Relaxed structures: amorphous Ga27Ge11Se62

A learned potential made each cell by melting and quenching, and DFT then relaxed it at 0 K.

A cell of the glass, with its volume free (Ga26Ge11Se60), relaxed in r2SCAN+rVV10:
97
Lattice="13.8672 0 0 0 13.8672 0 0 0 13.8672" pbc="T T T"
Se 7.475 2.563 0.04
Ga 9.343 8.44 0.054
Ga 5.571 8.32 0.249
Se 7.393 9.745 0.166
Se 5.342 5.776 0.37
Se 2.747 12.688 0.695
Se 9.429 12.798 0.673
Se 10.838 2.758 1.326
Se 9.212 6.339 1.339
Se 11.252 9.382 1.28
Ge 4.814 13.276 1.593
Se 2.012 6.463 1.803
Se 12.673 12.923 1.841
Se 0.646 9.909 1.867
Ga 12.763 1.497 2.295
Se 1.111 2.239 2.324
Ga 1.113 12.203 2.346
Ge 6.859 2.301 2.515
Se 4.611 1.62 2.554
Ge 4.317 6.222 2.571
Ga 11.007 7.434 2.709
Se 4.844 8.605 2.688
Ga 8.164 12.892 2.704
Ga 2.357 8.715 2.864
Se 5.988 11.87 3.036
Se 12.718 5.8 3.109
Se 7.176 4.461 3.495
Se 8.394 1.135 3.787
Ga 11.761 12.802 4.1
Se 9.627 11.586 4.194
Ga 0.948 1.261 4.519
Se 3.692 4.933 4.491
Se 2.063 12.824 4.486
Se 12.292 1.202 4.743
Se 10.368 7.956 4.937
Ge 11.656 5.995 5.194
Se 1.536 8.62 5.177
Ge 5.844 4.522 5.503
Se 10.389 4.079 5.614
Se 12.597 11.168 5.721
Se 4.686 9.907 5.793
Ga 1.137 10.978 5.795
Se 1.646 2.9 6.082
Ga 8.794 12.112 6.48
Se 6.629 13.063 6.602
Se 13.481 6.146 6.716
Se 6.903 6.195 6.726
Se 5.594 2.547 6.938
Ga 9.027 5.125 7.233
Ga 3.092 8.852 7.165
Ge 6.076 10.918 7.335
Se 3.453 13.398 7.442
Ga 3.234 1.844 7.459
Se 8.267 9.902 7.474
Se 10.226 13.659 7.56
Ge 11.952 12.168 7.881
Se 1.394 10.42 8.138
Se 8.871 3.019 8.565
Se 10.011 6.815 8.62
Ge 12.24 6.164 8.676
Se 3.496 7.133 8.7
Se 11.606 10.103 8.855
Se 13.468 13.823 8.936
Ga 1.925 12.627 9.046
Ga 6.558 2.996 9.271
Se 2.237 2.532 9.609
Se 5.24 10.841 9.613
Se 12.602 3.948 9.813
Ga 7.633 10.087 9.948
Se 13.615 7.491 10.097
Ga 4.953 8.375 10.086
Se 6.299 0.826 10.281
Ga 10.316 3.349 10.529
Se 5.696 4.819 10.503
Se 7.213 7.815 10.484
Ga 3.716 3.742 11.038
Ga 10.749 10.7 11.039
Se 8.704 11.836 11.025
Ge 12.598 0.008 11.328
Se 2.517 12.532 11.295
Se 10.33 1.005 11.394
Ga 13.595 5.546 11.419
Ga 2.194 0.95 11.572
Se 10.517 8.334 11.797
Se 9.24 4.807 11.972
Se 1.942 4.873 12.295
Se 12.558 11.756 12.27
Ge 5.879 1.171 12.546
Se 0.024 1.552 12.508
Se 3.753 8.715 12.496
Se 3.787 2.231 13.019
Ge 12.649 8.491 13.146
Ga 3.09 6.612 13.446
Se 5.976 12.901 13.391
Se 12.809 5.905 13.669
Ga 9.599 1.153 13.861
Ga 10.631 4.88 13.858

A cell of the glass, with its volume free (Ga26Ge11Se60), relaxed in r2SCAN+rVV10:
97
Lattice="13.7085 0 0 0 13.7085 0 0 0 13.7085" pbc="T T T"
Se 12.567 1.66 0.198
Se 5.401 4.062 0.572
Se 3.082 6.896 0.637
Ge 8.917 7.185 0.643
Se 2.527 1.709 0.998
Se 13.204 8.856 1.301
Se 8.925 4.951 1.543
Se 3.616 10.412 1.605
Se 7.189 11.716 1.739
Ga 4.933 12.513 1.687
Se 9.547 9.002 2.008
Ga 1.16 7.215 2.101
Ga 4.532 5.685 2.178
Ga 8.612 13.697 2.152
Se 0.171 5.063 2.365
Se 10.778 12.797 2.384
Ga 1.854 3.382 2.576
Se 0.52 12.292 2.773
Se 5.823 7.468 3.231
Se 3.92 0.112 3.346
Se 7.378 1.531 3.446
Ga 13.68 10.063 3.352
Se 10.892 2.725 3.581
Ga 3.999 9.198 3.639
Se 3.956 4.019 3.845
Ge 9.826 4.786 3.761
Se 0.534 2.044 4.244
Ga 10.17 8.264 4.215
Se 1.746 8.441 4.181
Ge 7.342 10.267 4.309
Ga 10.756 12.068 4.591
Se 11.351 6.283 4.655
Ge 0.543 13.396 4.845
Se 11.857 9.898 5.039
Se 7.786 4.565 5.236
Ga 4.035 12.578 5.308
Ga 6.762 6.77 5.424
Ga 7.627 0.478 5.516
Se 4.981 10.322 5.511
Se 1.07 5.598 5.681
Se 8.627 11.98 5.794
Ga 11.216 2.065 5.856
Se 8.38 8.488 5.945
Ga 3.38 4.934 6.071
Se 12.116 13.439 6.09
Ga 0.722 3.263 6.381
Se 1.934 12.562 6.506
Se 5.473 0.324 6.73
Se 4.814 6.731 6.909
Se 9.143 1.654 7.162
Se 2.942 2.845 7.338
Se 12.472 3.037 7.596
Ge 8.424 3.927 7.63
Ga 0.879 6.847 7.731
Se 2.122 8.851 7.821
Se 6.345 10.524 8.544
Se 6.337 3.603 8.589
Se 12.424 7.587 8.693
Ge 5.595 12.754 8.812
Se 10.199 4.82 8.95
Se 10.119 10.529 8.983
Ga 5.823 5.913 9.119
Se 13.653 11.641 9.296
Se 7.598 7.49 9.376
Ga 0.402 9.327 9.371
Se 1.528 5.499 9.621
Se 3.422 12.932 9.618
Ga 2.275 3.158 9.765
Ge 8.105 11.311 9.932
Se 7.494 13.642 9.949
Ge 11.586 11.808 10.34
Se 10.905 0.344 10.379
Se 0.553 1.626 10.352
Ge 8.94 6.05 10.654
Ga 13.235 6.38 10.71
Se 4.377 6.164 10.969
Se 4.221 2.473 11.063
Se 4.328 9.636 11.488
Se 0.761 8.404 11.642
Ga 3.54 11.838 11.811
Se 8.018 4.323 11.93
Se 11.955 4.762 11.888
Ge 13.516 2.946 12.138
Se 10.114 7.513 12.225
Se 8.078 10.659 12.159
Ga 6.088 5.575 12.459
Ga 11.121 0.175 12.747
Se 11.522 11.304 12.728
Se 1.465 4.556 12.811
Ga 0.112 10.328 12.995
Se 1.493 12.23 12.99
Ga 7.291 12.672 13.049
Ge 3.36 3.209 13.107
Se 4.994 13.451 13.147
Se 6.744 7.741 13.357
Se 8.817 0.81 13.532
Ga 4.457 8.862 13.672

A cell of the glass, with its volume free (Ga28Ge11Se64), relaxed in r2SCAN+rVV10:
103
Lattice="14.1626 0 0 0 14.1626 0 0 0 14.1626" pbc="T T T"
Ga 11.875 10.992 0.085
Se 14.093 9.78 0.195
Se 11.813 3.439 0.327
Se 7.569 2.792 0.45
Ga 4.537 5.265 0.623
Se 2.652 6.841 0.646
Se 3.391 3.119 0.797
Se 9.263 6.027 0.998
Ga 10.252 13.804 1.019
Se 5.231 13.975 1.042
Ge 1.309 4.699 1.169
Ga 3.384 12.526 1.211
Se 12.433 13.008 1.194
Se 8.328 12.529 1.533
Ga 8.855 8.252 1.569
Se 10.869 9.614 1.942
Se 3.681 10.135 1.89
Ga 7.698 4.569 2.044
Se 13.029 6.289 2.005
Ge 13.089 8.59 2.031
Ga 1.251 10.67 2.235
Se 1.447 13.011 2.406
Se 0.17 1.841 2.611
Ga 12.137 2.763 2.716
Se 10.014 1.439 2.76
Se 5.56 5.398 2.841
Ga 3.844 3.583 3.112
Se 7.514 8.472 3.573
Se 1.969 5.044 3.809
Se 0.145 9.338 3.856
Se 10.002 11.869 3.969
Se 8.924 4.406 4.221
Ga 4.224 10.704 4.257
Se 4.177 1.612 4.351
Se 6.057 12.187 4.351
Ge 0.419 3.305 4.45
Ge 10.117 0.089 4.742
Se 12.361 4.075 4.689
Ga 7.797 10.675 4.674
Ga 8.717 6.777 5.034
Se 2.279 11.542 5.372
Se 10.948 7.404 5.476
Se 11.618 11.001 5.594
Se 12.213 0.438 5.75
Se 4.476 8.633 5.76
Se 8.095 0.65 5.905
Ga 8.059 3.215 6.183
Ge 3.353 2.585 6.338
Se 0.999 2.419 6.575
Se 4.157 4.801 6.613
Ga 10.349 9.189 6.866
Ge 2.631 9.782 6.901
Se 7.441 6.429 6.965
Se 8.159 10.284 7.021
Ge 12.071 12.739 7.242
Se 0.9 8.231 7.267
Ga 6.401 8.518 7.366
Ge 6.025 3.689 7.586
Se 9.949 3.245 7.759
Se 0.015 12.066 7.941
Se 4.749 1.509 7.988
Ga 9.262 0.867 8.129
Ga 13.843 9.771 8.698
Se 3.216 10.918 8.886
Se 10.477 13.143 8.879
Se 11.405 9.542 9.014
Se 13.03 6.011 9.206
Ga 8.441 3.304 9.747
Se 6.453 4.605 9.719
Se 6.144 8.661 9.709
Se 1.952 14.155 9.687
Se 7.739 1.059 9.905
Se 1.982 3.73 9.895
Ga 3.409 1.816 10.119
Se 2.927 6.824 10.192
Ga 11.355 7.341 10.207
Ge 3.898 9.091 10.222
Se 8.981 7.14 10.485
Se 12.082 2.511 10.58
Ga 0.501 7.113 10.583
Se 0.236 9.429 10.986
Se 10.313 4.037 11.347
Ga 0.205 3.361 11.39
Se 13.242 12.759 11.555
Ge 1.162 13.841 11.832
Se 6.68 12.392 11.886
Se 4.866 1.784 12.001
Ga 12.352 0.672 12.313
Ga 9.38 8.545 12.361
Se 10.252 10.975 12.361
Se 4.008 9.45 12.529
Se 0.259 5.45 12.604
Ga 3.785 7.077 12.574
Se 5.721 5.741 12.845
Se 11.67 7.758 12.753
Se 2.888 12.443 12.811
Se 10.015 0.543 12.924
Ge 5.016 13.769 12.873
Se 0.376 1.585 13.155
Ga 9.648 2.899 13.517
Ga 8.108 11.433 13.574
Ga 12.38 5.788 13.928
Se 7.518 9.044 13.855

A cell of the glass, with its volume free (Ga26Ge11Se60), relaxed in r2SCAN+rVV10:
97
Lattice="13.6866 0 0 0 13.6866 0 0 0 13.6866" pbc="T T T"
Se 4.564 10.509 0.086
Ga 2.513 9.104 0.339
Ge 4.771 3.036 0.445
Se 12.142 7.572 0.386
Se 11.328 3.887 0.503
Se 7.901 3.903 0.666
Ga 8.87 11.718 0.885
Se 9.585 0.376 1.034
Se 2.715 6.783 0.974
Se 7.292 8.158 1.125
Se 1.004 10.669 1.617
Ga 12.675 9.322 1.834
Ge 5.82 9.746 1.996
Se 10.611 10.713 2.293
Ga 5.614 0 2.381
Se 12.815 0.873 2.529
Ge 11.977 3.045 2.645
Se 7.135 11.686 2.644
Se 10.002 6.297 2.821
Ga 5.094 3.252 2.936
Ga 4.049 6.822 3.329
Se 3.532 13.02 3.285
Se 5.954 5.479 3.387
Se 13.652 4.519 3.478
Ga 10.073 8.68 3.547
Se 6.729 1.646 3.618
Se 4.202 9.172 3.555
Se 9.848 3.086 3.663
Ga 12.118 6.165 4.169
Se 12.551 8.601 4.177
Se 3.046 2.83 4.354
Ge 0.133 0.984 4.801
Se 2.234 6.475 4.968
Ge 9.158 6.221 5.145
Se 8.272 8.435 5.086
Ga 3.855 0.654 5.235
Se 13.069 12.182 5.252
Se 9.263 13.44 5.426
Se 6.2 11.073 5.706
Ga 10.237 2.087 5.768
Se 7.505 4.593 5.825
Se 2.529 10.37 6.003
Ga 3.035 4.473 6.119
Se 11.141 5.919 6.362
Se 12.416 2.052 6.558
Ga 11.093 12.34 6.596
Se 5.65 0.928 6.918
Ga 2.608 8.046 6.852
Ga 7.356 12.802 6.854
Se 2.146 0.395 7.072
Ga 0.972 11.915 7.065
Se 10.439 10.17 7.317
Ge 4.631 10.425 7.316
Se 8.576 3.047 7.383
Se 4.981 4.516 7.539
Se 4.861 8.085 7.587
Se 1.429 3.864 8.02
Se 0.703 7.754 8.209
Ga 4.057 0.006 8.501
Se 8.598 7.155 8.622
Se 10.98 13.508 8.802
Ge 3.547 3.686 9.177
Se 0.38 11.129 9.182
Ge 9.73 11.391 9.18
Se 7.535 12.17 9.152
Se 4.213 11.507 9.386
Ga 1.359 5.93 9.474
Ga 8.999 3.437 9.931
Se 11.14 4.481 10.023
Ga 13.023 13.019 10.05
Se 11.831 8.533 10.076
Se 0.243 1.531 10.175
Ge 10.316 6.663 10.195
Se 4.141 1.704 10.369
Se 6.786 4.378 10.57
Ge 7.374 6.741 10.602
Se 3.563 5.617 10.657
Se 5.65 8.289 10.942
Se 9.896 9.973 11.134
Se 8.932 1.332 11.278
Se 0.121 5.651 11.58
Ga 2 1.318 11.704
Se 1.468 9.503 11.857
Ga 13.234 8.029 12.059
Se 9.082 6.841 12.252
Se 12.173 12.238 12.262
Se 7.941 11.298 12.398
Ga 10.984 0.758 12.735
Ga 2.236 5.269 12.747
Se 12.553 2.496 12.754
Ga 6.622 9.295 12.818
Se 2.611 13.041 12.822
Ga 0.719 11.681 13.046
Ge 6.124 4.922 13.108
Ga 7.89 1.711 13.514
Se 2.285 2.997 13.595
Se 5.617 0.735 13.652

A cell of the glass, with its volume free (Ga28Ge11Se64), relaxed in r2SCAN+rVV10:
103
Lattice="14.1063 0 0 0 14.1063 0 0 0 14.1063" pbc="T T T"
Se 6.103 11.855 0.483
Se 11.302 4.337 0.635
Ga 14.019 8.056 0.649
Se 9.398 10.617 0.783
Se 6.097 2.184 0.871
Se 1.82 2.599 0.881
Ge 5.397 14.08 0.919
Se 2.089 7.379 1.157
Ga 10.126 8.433 1.213
Se 12.683 0.867 1.303
Ga 6.074 8.021 1.449
Se 1.977 11.624 1.487
Ga 7.494 5.173 1.788
Se 5.137 5.788 1.828
Ge 4.276 11.474 1.997
Se 12.284 7.8 2.326
Se 8.259 7.431 2.435
Se 9.485 13.897 2.616
Ge 9.972 11.59 2.857
Se 12.338 11.656 3.011
Se 4.811 9.389 3.144
Se 4.467 13.623 3.06
Ga 13.338 2.222 3.245
Ga 2.467 8.237 3.308
Se 14.068 4.504 3.449
Se 7.688 3.555 3.586
Se 3.887 3.038 3.703
Ga 13.082 9.616 3.924
Ga 5.484 4.823 4.112
Se 0.583 0.571 4.254
Se 11.085 2.562 4.435
Ge 2.095 4.309 4.412
Se 10.395 6.099 4.511
Se 1.247 9.864 4.506
Se 8.593 10.58 4.498
Ge 10.114 0.348 4.843
Se 2.898 6.448 4.998
Ga 8.435 5.095 5.37
Se 6.401 6.19 5.812
Se 8.079 0.578 6.002
Ga 7.773 12.298 5.965
Se 11.419 12.906 6.027
Se 5.247 11.96 6.107
Se 12.094 9.337 6.251
Ge 0.677 1.25 6.452
Ga 10.937 7.161 6.518
Ga 11.436 3.425 6.714
Se 1.551 3.513 6.774
Se 5.197 1.907 6.958
Se 12.701 5.49 7.04
Ga 4.173 13.886 7.251
Se 1.939 7.963 7.435
Se 1.794 13.555 7.421
Se 9.122 3.737 7.501
Se 12.882 1.826 7.937
Ga 13.798 8.825 7.859
Ge 3.589 3.086 8.166
Se 9.431 7.717 8.236
Se 8.309 11.435 8.204
Ga 11.563 13.801 8.222
Ga 5.935 11.084 8.312
Se 4.328 5.263 8.507
Se 1.634 10.188 8.53
Se 5.226 8.994 9.049
Ga 9.168 5.589 9.172
Ge 7.646 13.737 9.23
Ga 2.276 6.196 9.297
Se 13.049 12.393 9.342
Ga 12.893 5.588 9.434
Se 4.631 12.978 9.502
Se 9.969 0.772 9.719
Se 12.677 8.028 9.853
Se 2.717 1.937 10.079
Se 0.756 4.56 10.122
Ga 3.339 9.607 10.338
Se 7.152 6.048 10.475
Se 6.692 2.213 10.555
Se 10.981 4.605 10.679
Ge 4.75 0.926 10.821
Se 2.589 7.522 11.312
Ga 12.89 13.523 11.425
Se 7.585 12.642 11.53
Ga 0.262 8.025 11.581
Se 12.999 1.926 11.876
Ga 6.235 4.181 11.879
Ge 9.59 13.757 11.904
Se 3.806 10.9 12.209
Se 0.99 13.394 12.346
Se 4.056 4.584 12.564
Ga 7.831 6.903 12.696
Se 11.289 12.445 12.785
Ge 11.429 5.696 12.852
Se 10.211 7.771 12.884
Se 3.9 0.323 12.995
Se 13.767 6.164 13.074
Se 13.817 9.861 13.064
Se 6.2 8.513 13.24
Se 9.181 1.497 13.289
Ga 1.764 11.248 13.285
Se 8.042 4.664 13.582
Ga 11.404 2.119 13.723
Ga 0.408 1.205 13.753
Ga 3.926 2.659 13.905
